Relaxed structures from a DFT study of an adatom of Al on free-standing monolayer 1T-ZrS2

They can include metastable forms and reference structures, such as a clean host or a free molecule. Learned potentials proposed many of the starting structures, and made any amorphous part.

A slab (AlS72Zr36, charge +2, net moment 1 μB), relaxed in r2SCAN+rVV10:
109
Lattice="22.0701 0 0 -11.035 19.1132 0 0 0 19" pbc="T T F"
S 11.036 16.989 7.467
S 1.905 1.079 7.556
S 20.166 1.078 7.557
S 0 4.251 7.614
S -1.852 7.427 7.64
S 1.853 7.427 7.64
S -3.687 10.608 7.64
S 0.001 10.617 7.637
S 3.689 10.608 7.64
S 9.214 13.738 7.557
S 12.857 13.738 7.556
S -5.513 13.801 7.612
S -1.835 13.816 7.64
S 1.837 13.816 7.64
S 5.514 13.801 7.613
S -7.308 17.036 7.555
S 7.31 17.037 7.557
S 5.572 1.091 7.674
S 9.204 1.082 7.749
S 12.869 1.082 7.749
S 16.501 1.091 7.676
S 3.722 4.245 7.668
S 7.38 4.241 7.748
S 14.692 4.24 7.749
S 18.35 4.245 7.669
S 5.547 7.415 7.688
S 9.212 7.415 7.747
S 12.86 7.415 7.747
S 16.524 7.414 7.688
S 7.38 10.581 7.668
S 11.036 10.557 7.674
S 14.692 10.581 7.667
S -3.656 17.026 7.668
S 0.001 17.022 7.689
S 3.659 17.026 7.67
S 11.036 4.246 7.784
Zr 0.001 0.07 8.794
Zr -9.133 15.891 8.794
Zr 9.135 15.891 8.795
Zr 3.785 0.059 9.009
Zr 18.288 0.058 9.014
Zr 11.036 12.621 9.012
Zr -1.843 3.219 9.053
Zr 1.846 3.219 9.052
Zr -3.676 6.383 9.096
Zr 0.001 6.384 9.06
Zr 3.677 6.383 9.094
Zr -5.505 9.55 9.094
Zr -1.834 9.558 9.076
Zr 1.835 9.558 9.076
Zr 5.506 9.55 9.094
Zr -7.328 12.718 9.051
Zr -3.665 12.733 9.059
Zr 0.001 12.736 9.077
Zr 3.666 12.734 9.06
Zr 7.329 12.719 9.051
Zr -5.483 15.913 9.051
Zr -1.828 15.918 9.096
Zr 1.829 15.918 9.096
Zr 5.485 15.913 9.052
Zr 11.036 0.003 9.177
Zr 5.536 3.223 9.179
Zr 9.204 3.188 9.226
Zr 12.868 3.188 9.227
Zr 16.537 3.222 9.18
Zr 7.361 6.368 9.174
Zr 11.036 6.362 9.224
Zr 14.711 6.367 9.175
Zr 9.172 9.522 9.178
Zr 12.899 9.521 9.178
Zr -3.636 19.108 9.179
Zr 3.638 19.108 9.181
S 0.001 2.043 10.412
S -7.425 14.904 10.41
S 7.426 14.904 10.412
S 11.036 14.96 10.438
S -9.277 18.003 10.437
S 9.28 18.003 10.439
S 3.642 2.084 10.515
S 18.43 2.085 10.517
S -1.822 5.29 10.513
S 1.825 5.289 10.512
S -3.667 8.5 10.532
S 0.001 8.488 10.512
S 3.669 8.5 10.532
S -5.525 11.702 10.511
S -1.844 11.683 10.512
S 1.845 11.682 10.512
S 5.527 11.702 10.512
S 9.211 11.73 10.515
S 12.861 11.731 10.515
S -3.702 14.86 10.512
S 0.001 14.852 10.533
S 3.703 14.86 10.513
S -5.569 18.037 10.515
S 5.57 18.036 10.517
S 7.334 2.109 10.622
S 11.036 2.103 10.65
S 14.737 2.109 10.623
S 5.488 5.32 10.594
S 9.18 5.318 10.648
S 12.892 5.318 10.649
S 16.583 5.321 10.595
S 7.332 8.514 10.593
S 11.036 8.52 10.621
S 14.74 8.514 10.593
S -1.843 18.018 10.595
S 1.844 18.018 10.595
Al 11.037 16.989 11.533

A slab (AlS72Zr36, charge +2, net moment 1 μB), relaxed in r2SCAN+rVV10:
109
Lattice="22.0701 0 0 -11.035 19.1132 0 0 0 19" pbc="T T F"
S 1.938 1.12 7.43
S 20.132 1.12 7.427
S 11.036 16.876 7.427
S 5.585 1.112 7.647
S 16.485 1.112 7.647
S 0.001 4.238 7.611
S 3.755 4.281 7.648
S 18.316 4.282 7.647
S 9.206 13.721 7.645
S 12.867 13.722 7.646
S -7.365 16.996 7.611
S 7.365 16.995 7.609
S 9.209 1.092 7.737
S 12.863 1.092 7.737
S -1.861 7.432 7.671
S 1.863 7.432 7.671
S 5.55 7.429 7.737
S 16.522 7.429 7.737
S -3.697 10.608 7.696
S 0.001 10.617 7.675
S 3.698 10.608 7.696
S 7.377 10.594 7.736
S 14.695 10.594 7.737
S -5.529 13.786 7.671
S -1.84 13.806 7.675
S 1.842 13.806 7.675
S 5.53 13.786 7.67
S -3.667 17.01 7.671
S 0.001 17.012 7.696
S 3.669 17.01 7.671
S 7.389 4.266 7.76
S 11.037 4.264 7.793
S 14.684 4.266 7.76
S 9.211 7.425 7.793
S 12.861 7.425 7.793
S 11.036 10.583 7.759
Zr 0 0.001 8.468
Zr 3.77 0.041 8.959
Zr 18.302 0.042 8.956
Zr 1.921 3.244 8.959
Zr 20.15 3.244 8.957
Zr 9.188 15.828 8.954
Zr 12.884 15.828 8.957
Zr -3.69 6.405 9.145
Zr 0.001 6.388 9.066
Zr 3.692 6.405 9.146
Zr -1.835 9.565 9.112
Zr 1.837 9.566 9.112
Zr -7.333 12.715 9.145
Zr -3.668 12.741 9.112
Zr 0.001 12.743 9.115
Zr 3.67 12.742 9.111
Zr 7.334 12.715 9.144
Zr -5.502 15.92 9.065
Zr -1.832 15.921 9.111
Zr 1.835 15.921 9.112
Zr 5.505 15.921 9.066
Zr -3.642 19.108 9.146
Zr 3.644 19.108 9.146
Zr 11.036 0.001 9.165
Zr 5.562 3.211 9.173
Zr 9.21 3.193 9.223
Zr 12.862 3.193 9.224
Zr 16.508 3.212 9.173
Zr 7.37 6.379 9.224
Zr 14.702 6.38 9.225
Zr 9.195 9.541 9.223
Zr 12.877 9.542 9.224
Zr -5.517 9.557 9.165
Zr 5.519 9.557 9.164
Zr 11.036 12.689 9.173
Zr 11.036 6.372 9.259
S 0 1.975 10.339
S -9.325 18.127 10.339
S 9.325 18.126 10.337
S 3.621 2.091 10.471
S 18.452 2.09 10.469
S -1.82 5.245 10.496
S 1.821 5.245 10.497
S 0.001 8.467 10.538
S -7.403 14.915 10.496
S -3.703 14.881 10.538
S 3.704 14.88 10.538
S 7.405 14.914 10.494
S 11.035 14.935 10.468
S -5.582 18.068 10.496
S 5.584 18.068 10.496
S 7.334 2.102 10.615
S 11.036 2.1 10.646
S 14.739 2.102 10.616
S 5.488 5.3 10.615
S 16.585 5.3 10.616
S -3.656 8.494 10.585
S 3.658 8.494 10.584
S 7.337 8.508 10.645
S 14.736 8.508 10.646
S -5.507 11.701 10.585
S -1.837 11.681 10.554
S 1.839 11.681 10.554
S 5.509 11.7 10.584
S 9.19 11.713 10.614
S 12.882 11.713 10.615
S 0 14.865 10.554
S -1.851 18.034 10.584
S 1.852 18.034 10.585
S 9.184 5.303 10.676
S 12.888 5.303 10.676
S 11.036 8.51 10.676
Al 0 -0.001 11.573

A slab (AlS72Zr36, net moment 1 μB), relaxed in r2SCAN+rVV10:
109
Lattice="22.0701 0 0 -11.035 19.1132 0 0 0 19" pbc="T T F"
S 1.881 1.085 7.341
S 20.237 1.061 7.279
S 0.043 4.267 7.339
S 7.361 16.942 7.338
S 11.038 16.941 7.344
S 5.536 1.079 7.428
S 9.198 1.075 7.448
S 12.859 1.081 7.437
S 16.508 1.089 7.352
S 3.692 4.253 7.432
S 14.703 4.255 7.435
S 18.348 4.275 7.355
S -1.839 7.443 7.401
S 1.863 7.437 7.427
S 16.528 7.438 7.437
S -3.684 10.618 7.429
S 0.007 10.619 7.43
S 3.691 10.612 7.44
S 14.704 10.611 7.449
S -5.519 13.798 7.43
S -1.838 13.804 7.435
S 1.843 13.799 7.43
S 5.527 13.782 7.429
S 9.199 13.788 7.43
S 12.869 13.78 7.429
S -7.346 16.983 7.393
S -3.673 16.995 7.431
S -0.002 16.995 7.43
S 3.67 16.985 7.404
S 7.36 4.255 7.462
S 11.036 4.257 7.473
S 5.528 7.428 7.463
S 9.198 7.432 7.485
S 12.867 7.428 7.472
S 7.367 10.612 7.465
S 11.03 10.612 7.464
Zr -1.842 3.218 8.662
Zr -11.007 19.096 8.664
Zr 7.326 19.097 8.658
Zr 1.869 3.203 8.825
Zr 16.516 3.207 8.835
Zr -3.676 6.385 8.838
Zr 0.002 6.38 8.833
Zr -9.186 15.921 8.828
Zr 5.51 15.921 8.834
Zr 9.196 15.89 8.823
Zr -7.347 19.11 8.828
Zr 3.667 19.105 8.839
Zr 7.36 -0.001 8.876
Zr 11.032 -0.001 8.882
Zr 5.527 3.184 8.898
Zr 9.194 3.188 8.906
Zr 12.861 3.184 8.908
Zr 3.681 6.382 8.897
Zr 7.356 6.373 8.923
Zr 11.031 6.373 8.927
Zr 14.709 6.384 8.909
Zr -5.517 9.56 8.88
Zr -1.836 9.561 8.862
Zr 1.841 9.558 8.874
Zr 5.518 9.556 8.901
Zr 9.193 9.555 8.923
Zr 12.871 9.556 8.906
Zr -7.353 12.74 8.875
Zr -3.676 12.743 8.873
Zr 0.002 12.741 8.874
Zr 3.677 12.739 8.876
Zr 7.348 12.733 8.898
Zr 11.042 12.734 8.9
Zr -5.514 15.927 8.858
Zr -1.838 15.926 8.874
Zr 1.836 15.923 8.863
S -0.075 2.081 10.232
S 18.469 2.079 10.24
S -1.84 5.251 10.228
S -9.248 18.08 10.223
S 5.569 18.081 10.227
S 9.194 18.137 10.231
S 3.642 2.113 10.298
S 7.348 2.113 10.336
S 11.039 2.114 10.346
S 14.746 2.113 10.3
S 1.813 5.286 10.295
S 5.501 5.301 10.343
S 16.579 5.286 10.302
S -3.67 8.477 10.303
S -0.007 8.474 10.303
S 3.665 8.494 10.335
S 14.724 8.496 10.346
S -5.517 11.683 10.318
S -1.839 11.675 10.312
S 1.836 11.681 10.316
S 5.511 11.691 10.337
S 9.194 11.697 10.344
S 12.879 11.693 10.337
S -7.371 14.883 10.296
S -3.685 14.87 10.313
S 0.004 14.868 10.312
S 3.692 14.882 10.305
S 7.364 14.9 10.293
S 11.025 14.902 10.297
S -1.842 18.049 10.319
S -5.54 18.056 10.297
S 1.86 18.054 10.305
S 9.193 5.302 10.361
S 12.885 5.303 10.351
S 7.348 8.499 10.362
S 11.04 8.5 10.361
Al 20.231 1.058 11.721

A slab (AlS72Zr36, net moment 1 μB), relaxed in r2SCAN+rVV10:
109
Lattice="22.0701 0 0 -11.035 19.1132 0 0 0 19" pbc="T T F"
S 1.919 1.109 7.224
S 20.148 1.11 7.227
S 11.034 16.9 7.215
S 5.552 1.087 7.397
S 16.516 1.086 7.397
S -0.003 4.27 7.364
S 3.715 4.272 7.388
S 18.353 4.272 7.39
S -1.855 7.443 7.426
S 1.851 7.443 7.425
S -0.002 10.622 7.442
S -5.519 13.79 7.429
S -1.84 13.805 7.446
S 1.837 13.805 7.445
S 5.517 13.791 7.429
S 9.197 13.757 7.399
S 12.87 13.757 7.4
S -7.344 16.986 7.369
S -3.668 16.999 7.424
S 3.665 16.999 7.424
S 7.341 16.987 7.37
S 9.203 1.077 7.458
S 12.865 1.076 7.458
S 7.372 4.261 7.467
S 11.034 4.257 7.482
S 14.696 4.26 7.467
S 5.533 7.435 7.46
S 9.201 7.43 7.489
S 12.867 7.43 7.488
S 16.535 7.435 7.462
S -3.688 10.616 7.453
S 3.685 10.616 7.452
S 7.364 10.605 7.459
S 11.034 10.6 7.472
S 14.704 10.605 7.46
S -0.001 17 7.451
Zr 11.033 19.111 8.386
Zr 3.709 0.016 8.764
Zr 18.357 0.016 8.767
Zr 1.866 3.205 8.756
Zr 20.202 3.206 8.759
Zr -0.001 6.374 8.833
Zr -5.512 15.927 8.84
Zr 5.509 15.927 8.84
Zr 9.189 15.888 8.753
Zr 12.877 15.888 8.752
Zr 7.366 0.003 8.882
Zr 11.034 0.004 8.902
Zr 14.701 0.003 8.882
Zr 5.527 3.192 8.881
Zr 9.198 3.187 8.92
Zr 12.871 3.187 8.92
Zr 16.541 3.192 8.882
Zr -3.684 6.377 8.88
Zr 3.681 6.377 8.878
Zr 7.359 6.369 8.922
Zr 11.034 6.367 8.942
Zr 14.709 6.369 8.922
Zr 9.195 9.548 8.925
Zr 12.873 9.548 8.925
Zr -1.84 9.557 8.882
Zr 1.837 9.557 8.881
Zr 5.516 9.553 8.903
Zr 16.551 9.553 8.904
Zr -7.348 12.731 8.883
Zr -3.675 12.742 8.883
Zr -0.001 12.743 8.889
Zr 3.673 12.742 8.882
Zr 7.346 12.731 8.883
Zr 11.035 12.722 8.891
Zr -1.839 15.93 8.883
Zr 1.837 15.93 8.883
S 0 1.99 10.135
S -9.311 18.114 10.131
S 9.31 18.114 10.133
S 3.633 2.098 10.244
S 18.434 2.098 10.247
S 11.034 14.915 10.243
S 7.335 2.113 10.34
S 14.732 2.112 10.341
S -1.824 5.257 10.267
S 1.823 5.256 10.266
S 5.497 5.295 10.336
S 16.57 5.295 10.338
S -3.671 8.484 10.335
S -0.001 8.469 10.307
S 3.668 8.483 10.333
S -5.521 11.692 10.332
S -1.843 11.678 10.327
S 1.841 11.678 10.326
S 5.519 11.691 10.332
S 9.195 11.701 10.338
S 12.873 11.701 10.339
S -7.399 14.904 10.271
S -3.7 14.877 10.31
S -0.001 14.868 10.329
S 3.697 14.876 10.309
S 7.397 14.904 10.271
S -1.852 18.048 10.332
S 1.849 18.048 10.333
S -5.57 18.063 10.27
S 5.567 18.062 10.27
S 11.034 2.113 10.356
S 9.186 5.302 10.372
S 12.881 5.302 10.372
S 7.347 8.497 10.359
S 11.034 8.5 10.377
S 14.721 8.497 10.359
Al -0.003 0.003 11.785

A slab (AlS72Zr36, net moment 3 μB), relaxed in r2SCAN+rVV10:
109
Lattice="22.0701 0 0 -11.035 19.1132 0 0 0 19" pbc="T T F"
S 1.941 1.106 7.445
S 20.131 1.109 7.449
S 11.038 16.876 7.433
S 5.583 1.097 7.646
S 16.49 1.097 7.647
S 0 4.236 7.626
S 3.747 4.27 7.635
S 18.324 4.271 7.638
S 9.203 13.731 7.63
S 12.871 13.73 7.634
S -7.358 16.989 7.623
S 7.359 16.99 7.623
S 9.209 1.082 7.734
S 12.864 1.082 7.736
S 7.389 4.256 7.744
S 14.684 4.258 7.748
S -1.858 7.431 7.672
S 1.858 7.43 7.669
S 5.546 7.425 7.716
S 16.525 7.425 7.724
S -3.691 10.609 7.699
S 0 10.617 7.681
S 3.692 10.609 7.693
S 7.374 10.593 7.71
S 11.037 10.582 7.732
S 14.7 10.594 7.715
S -5.523 13.785 7.671
S -1.838 13.803 7.688
S 1.839 13.803 7.686
S 5.524 13.786 7.668
S -3.665 17.002 7.68
S 0 17.004 7.709
S 3.667 17.005 7.679
S 11.036 4.253 7.771
S 9.21 7.421 7.761
S 12.865 7.42 7.763
Zr -11.034 19.11 8.503
Zr 3.764 0.043 8.981
Zr 18.306 0.042 8.985
Zr 1.922 3.243 8.98
Zr 20.15 3.243 8.982
Zr 9.191 15.83 8.979
Zr 12.88 15.831 8.979
Zr -3.692 6.401 9.145
Zr 0.002 6.381 9.08
Zr 3.694 6.402 9.14
Zr -1.837 9.558 9.124
Zr 1.839 9.559 9.119
Zr -7.342 12.714 9.139
Zr -3.676 12.739 9.125
Zr 0.001 12.737 9.135
Zr 3.678 12.739 9.123
Zr 7.343 12.714 9.132
Zr 11.035 12.694 9.148
Zr -5.514 15.919 9.081
Zr -1.838 15.918 9.13
Zr 1.84 15.917 9.127
Zr 5.515 15.918 9.078
Zr 11.036 -0.001 9.17
Zr 5.56 3.213 9.163
Zr 9.208 3.195 9.215
Zr 12.864 3.194 9.213
Zr 16.512 3.212 9.167
Zr 7.368 6.381 9.199
Zr 11.035 6.376 9.23
Zr 14.703 6.381 9.208
Zr 9.196 9.546 9.197
Zr 12.874 9.546 9.198
Zr 5.521 9.556 9.152
Zr 16.551 9.555 9.159
Zr -3.647 19.108 9.151
Zr 3.648 19.109 9.155
S 0.002 1.981 10.372
S -9.321 18.12 10.37
S 9.322 18.119 10.372
S 3.627 2.097 10.487
S 18.444 2.097 10.489
S -1.822 5.251 10.514
S 1.825 5.251 10.513
S -7.403 14.909 10.516
S 7.402 14.907 10.514
S 11.035 14.92 10.481
S -5.58 18.07 10.518
S 5.58 18.068 10.519
S 7.333 2.111 10.62
S 11.035 2.106 10.643
S 14.736 2.111 10.623
S 5.493 5.304 10.611
S 16.578 5.303 10.618
S -3.661 8.492 10.595
S 0.002 8.467 10.551
S 3.663 8.492 10.59
S 7.339 8.507 10.629
S 14.731 8.508 10.634
S -5.512 11.697 10.59
S -1.841 11.678 10.573
S 1.843 11.677 10.57
S 5.514 11.696 10.586
S 9.192 11.708 10.605
S 12.877 11.708 10.608
S -3.704 14.879 10.555
S 0.001 14.867 10.577
S 3.705 14.878 10.553
S -1.851 18.04 10.598
S 1.851 18.039 10.6
S 9.185 5.309 10.662
S 12.884 5.308 10.663
S 11.035 8.51 10.658
Al -0.001 0.005 11.567

A slab (AlS72Zr36, net moment 1 μB), relaxed in r2SCAN+rVV10:
109
Lattice="22.0701 0 0 -11.035 19.1132 0 0 0 19" pbc="T T F"
S 1.934 1.122 7.44
S 20.136 1.118 7.433
S 11.031 16.879 7.439
S 5.574 1.104 7.628
S 16.495 1.103 7.627
S 0.001 4.243 7.62
S 3.742 4.28 7.633
S 18.329 4.278 7.627
S 9.201 13.733 7.632
S 12.867 13.735 7.627
S -7.36 16.992 7.621
S 7.362 16.993 7.62
S 9.206 1.085 7.707
S 12.864 1.085 7.705
S 7.383 4.265 7.728
S 11.035 4.261 7.744
S 14.686 4.264 7.724
S -1.855 7.435 7.663
S 1.858 7.435 7.667
S 5.541 7.432 7.713
S 9.205 7.429 7.747
S 12.863 7.428 7.744
S 16.529 7.432 7.705
S -3.69 10.612 7.689
S 0.001 10.618 7.676
S 3.692 10.612 7.694
S 7.37 10.6 7.713
S 11.034 10.589 7.728
S 14.699 10.599 7.708
S -5.524 13.789 7.664
S -1.839 13.805 7.674
S 1.841 13.805 7.676
S 5.526 13.788 7.666
S -3.668 17.005 7.664
S 0.001 17.004 7.69
S 3.669 17.004 7.663
Zr 0.001 0.001 8.497
Zr 3.771 0.043 8.975
Zr 18.304 0.044 8.973
Zr 1.922 3.241 8.975
Zr 20.15 3.242 8.973
Zr 9.19 15.829 8.974
Zr 12.885 15.828 8.976
Zr 11.036 0.003 9.145
Zr 14.681 0 9.131
Zr 16.511 3.211 9.145
Zr -3.693 6.4 9.132
Zr -0.001 6.381 9.073
Zr 3.694 6.401 9.138
Zr -5.518 9.556 9.146
Zr -1.837 9.561 9.115
Zr 1.836 9.562 9.117
Zr -7.337 12.715 9.133
Zr -3.673 12.742 9.116
Zr -0.001 12.744 9.124
Zr 3.673 12.744 9.116
Zr 7.34 12.716 9.138
Zr -5.507 15.923 9.074
Zr -1.835 15.925 9.115
Zr 1.838 15.925 9.116
Zr 5.51 15.925 9.073
Zr -3.644 19.111 9.134
Zr 5.563 3.209 9.151
Zr 9.21 3.192 9.186
Zr 12.864 3.193 9.185
Zr 7.371 6.378 9.191
Zr 11.038 6.371 9.211
Zr 14.703 6.378 9.184
Zr 9.198 9.542 9.189
Zr 12.877 9.543 9.187
Zr 5.52 9.557 9.151
Zr 11.039 12.692 9.151
S 0 1.981 10.364
S -9.319 18.124 10.364
S 9.32 18.125 10.364
S 3.634 2.096 10.478
S 18.439 2.098 10.475
S -1.825 5.249 10.508
S 1.827 5.248 10.51
S 0.001 8.468 10.545
S -7.399 14.908 10.508
S -3.699 14.879 10.545
S 3.703 14.88 10.545
S 7.404 14.909 10.509
S 11.037 14.92 10.477
S -5.574 18.069 10.509
S 5.578 18.071 10.508
S 7.342 2.109 10.602
S 11.037 2.105 10.617
S 14.734 2.11 10.599
S 5.498 5.299 10.605
S 9.19 5.303 10.644
S 12.886 5.304 10.643
S 16.576 5.3 10.599
S -3.662 8.492 10.581
S 3.666 8.491 10.585
S 7.343 8.504 10.62
S 11.038 8.505 10.644
S 14.732 8.504 10.617
S -5.512 11.694 10.584
S -1.84 11.679 10.564
S 1.842 11.68 10.566
S 5.515 11.695 10.585
S 9.197 11.704 10.604
S 12.881 11.703 10.602
S 0.001 14.868 10.564
S -1.847 18.041 10.584
S 1.851 18.041 10.581
Al 0.001 0 11.567

A slab (AlS72Zr36, charge +1), relaxed in r2SCAN+rVV10:
109
Lattice="22.0701 0 0 -11.035 19.1132 0 0 0 19" pbc="T T F"
S 1.887 1.093 7.349
S 16.507 1.094 7.344
S 20.233 1.063 7.261
S 0.052 4.274 7.349
S 18.344 4.274 7.348
S 7.362 16.935 7.344
S 11.034 16.935 7.348
S 5.536 1.084 7.442
S 12.856 1.084 7.438
S 3.697 4.258 7.449
S 14.696 4.26 7.447
S -1.838 7.444 7.406
S 1.867 7.438 7.44
S 16.526 7.439 7.443
S -3.686 10.618 7.438
S 0.009 10.618 7.435
S -5.522 13.798 7.439
S -1.839 13.805 7.437
S 1.844 13.798 7.433
S 5.528 13.778 7.436
S 9.198 13.784 7.446
S 12.866 13.778 7.442
S -7.346 16.985 7.407
S -3.674 16.998 7.438
S -0.003 16.998 7.434
S 3.67 16.985 7.4
S 9.196 1.08 7.461
S 7.36 4.259 7.489
S 11.033 4.26 7.488
S 5.53 7.429 7.487
S 9.197 7.433 7.508
S 12.864 7.431 7.49
S 3.694 10.609 7.458
S 7.367 10.61 7.486
S 11.028 10.61 7.49
S 14.699 10.61 7.464
Zr -1.837 3.222 8.641
Zr -11.003 19.096 8.642
Zr 7.328 19.096 8.638
Zr 1.877 3.208 8.834
Zr 16.518 3.207 8.83
Zr -3.677 6.387 8.837
Zr 0.002 6.388 8.837
Zr -9.181 15.919 8.837
Zr 5.505 15.92 8.83
Zr 9.197 15.885 8.829
Zr -7.342 19.107 8.838
Zr 3.665 19.106 8.831
Zr 7.362 -0.002 8.887
Zr 11.032 -0.001 8.884
Zr 5.533 3.184 8.918
Zr 9.197 3.188 8.923
Zr 12.862 3.184 8.916
Zr 3.685 6.385 8.917
Zr 7.36 6.373 8.948
Zr 11.034 6.373 8.949
Zr 14.71 6.384 8.919
Zr -5.517 9.561 8.888
Zr -1.838 9.565 8.863
Zr 1.84 9.562 8.883
Zr 5.52 9.556 8.92
Zr 9.197 9.554 8.948
Zr 12.874 9.555 8.925
Zr -7.351 12.74 8.888
Zr -3.676 12.744 8.877
Zr -0.001 12.744 8.873
Zr 3.675 12.741 8.88
Zr 7.348 12.731 8.914
Zr 11.045 12.73 8.918
Zr -5.51 15.925 8.864
Zr -1.839 15.927 8.875
Zr 1.833 15.924 8.858
S -0.078 2.079 10.216
S 18.47 2.079 10.213
S -1.838 5.242 10.22
S -9.254 18.086 10.22
S 5.577 18.085 10.214
S 9.196 18.143 10.214
S 3.641 2.111 10.301
S 11.043 2.11 10.349
S 14.753 2.11 10.296
S 1.81 5.284 10.301
S 16.584 5.282 10.3
S -3.666 8.475 10.304
S -0.008 8.475 10.302
S 3.664 8.497 10.349
S -5.512 11.684 10.325
S -1.837 11.676 10.312
S 1.837 11.684 10.32
S 5.51 11.694 10.346
S -7.369 14.886 10.304
S -3.682 14.87 10.313
S 0.007 14.87 10.31
S 3.693 14.886 10.297
S 7.364 14.907 10.295
S 11.028 14.907 10.299
S -1.837 18.047 10.323
S -5.539 18.054 10.304
S 1.864 18.054 10.299
S 7.351 2.111 10.351
S 5.502 5.301 10.363
S 9.196 5.3 10.38
S 12.891 5.299 10.363
S 7.348 8.501 10.378
S 11.044 8.5 10.381
S 14.73 8.496 10.353
S 9.196 11.7 10.361
S 12.883 11.694 10.352
Al 20.229 1.062 11.739

A slab (AlS72Zr36, charge +1), relaxed in r2SCAN+rVV10:
109
Lattice="22.0701 0 0 -11.035 19.1132 0 0 0 19" pbc="T T F"
S 1.919 1.108 7.204
S 20.151 1.109 7.202
S 11.036 16.898 7.203
S 0 4.261 7.342
S -7.344 16.984 7.343
S 7.345 16.983 7.34
S 5.559 1.089 7.384
S 16.51 1.091 7.384
S 3.723 4.27 7.383
S 18.347 4.27 7.384
S -1.855 7.438 7.404
S 1.855 7.438 7.403
S 5.539 7.433 7.449
S -3.691 10.612 7.427
S 0 10.618 7.415
S 3.691 10.612 7.427
S 7.369 10.601 7.449
S 14.702 10.601 7.45
S -5.521 13.789 7.404
S -1.839 13.805 7.415
S 1.84 13.805 7.416
S 5.521 13.788 7.404
S 9.2 13.754 7.382
S 12.872 13.755 7.383
S -3.666 17 7.405
S 0.001 17.004 7.429
S 3.666 17.001 7.405
S 9.207 1.081 7.45
S 12.865 1.081 7.452
S 7.377 4.259 7.462
S 11.037 4.259 7.489
S 14.694 4.26 7.465
S 9.207 7.428 7.488
S 12.866 7.428 7.489
S 16.531 7.432 7.45
S 11.036 10.596 7.463
Zr 0 0.001 8.357
Zr 3.716 0.013 8.736
Zr 18.356 0.013 8.731
Zr 1.87 3.211 8.732
Zr 20.201 3.211 8.733
Zr 9.19 15.888 8.729
Zr 12.881 15.888 8.733
Zr 0.001 6.382 8.81
Zr -5.508 15.923 8.811
Zr 5.509 15.923 8.811
Zr 7.372 -0.001 8.861
Zr 11.036 0.002 8.889
Zr 14.7 -0.001 8.863
Zr 5.534 3.195 8.873
Zr 9.202 3.19 8.919
Zr 12.87 3.189 8.921
Zr 16.537 3.195 8.875
Zr -3.684 6.384 8.862
Zr 3.685 6.384 8.861
Zr 7.363 6.374 8.917
Zr 11.036 6.371 8.947
Zr 14.709 6.374 8.92
Zr -5.519 9.556 8.887
Zr -1.839 9.561 8.852
Zr 1.839 9.561 8.852
Zr 5.52 9.556 8.887
Zr 9.197 9.551 8.919
Zr 12.875 9.551 8.919
Zr -7.348 12.731 8.862
Zr -3.674 12.741 8.852
Zr 0 12.742 8.854
Zr 3.675 12.741 8.854
Zr 7.348 12.731 8.861
Zr 11.035 12.722 8.874
Zr -1.836 15.926 8.854
Zr 1.836 15.926 8.854
S 0 1.996 10.1
S -9.307 18.116 10.102
S 9.306 18.115 10.098
S 3.631 2.097 10.222
S 18.441 2.095 10.222
S -1.822 5.258 10.241
S 1.823 5.259 10.24
S -7.392 14.906 10.241
S 7.394 14.906 10.24
S 11.035 14.923 10.221
S -5.569 18.063 10.242
S 5.571 18.062 10.241
S 7.335 2.11 10.323
S 14.736 2.11 10.325
S 5.495 5.298 10.322
S 16.577 5.298 10.324
S -3.665 8.488 10.308
S 0.001 8.472 10.279
S 3.666 8.488 10.308
S 7.345 8.501 10.349
S -5.517 11.696 10.308
S -1.84 11.68 10.294
S 1.84 11.68 10.294
S 5.518 11.695 10.308
S 9.195 11.707 10.322
S 12.876 11.708 10.323
S -3.698 14.877 10.28
S 0 14.866 10.295
S 3.699 14.877 10.28
S -1.852 18.044 10.309
S 1.852 18.044 10.31
S 11.035 2.111 10.351
S 9.185 5.304 10.369
S 12.884 5.304 10.371
S 11.035 8.507 10.37
S 14.725 8.502 10.35
Al 22.06 -0.001 11.798
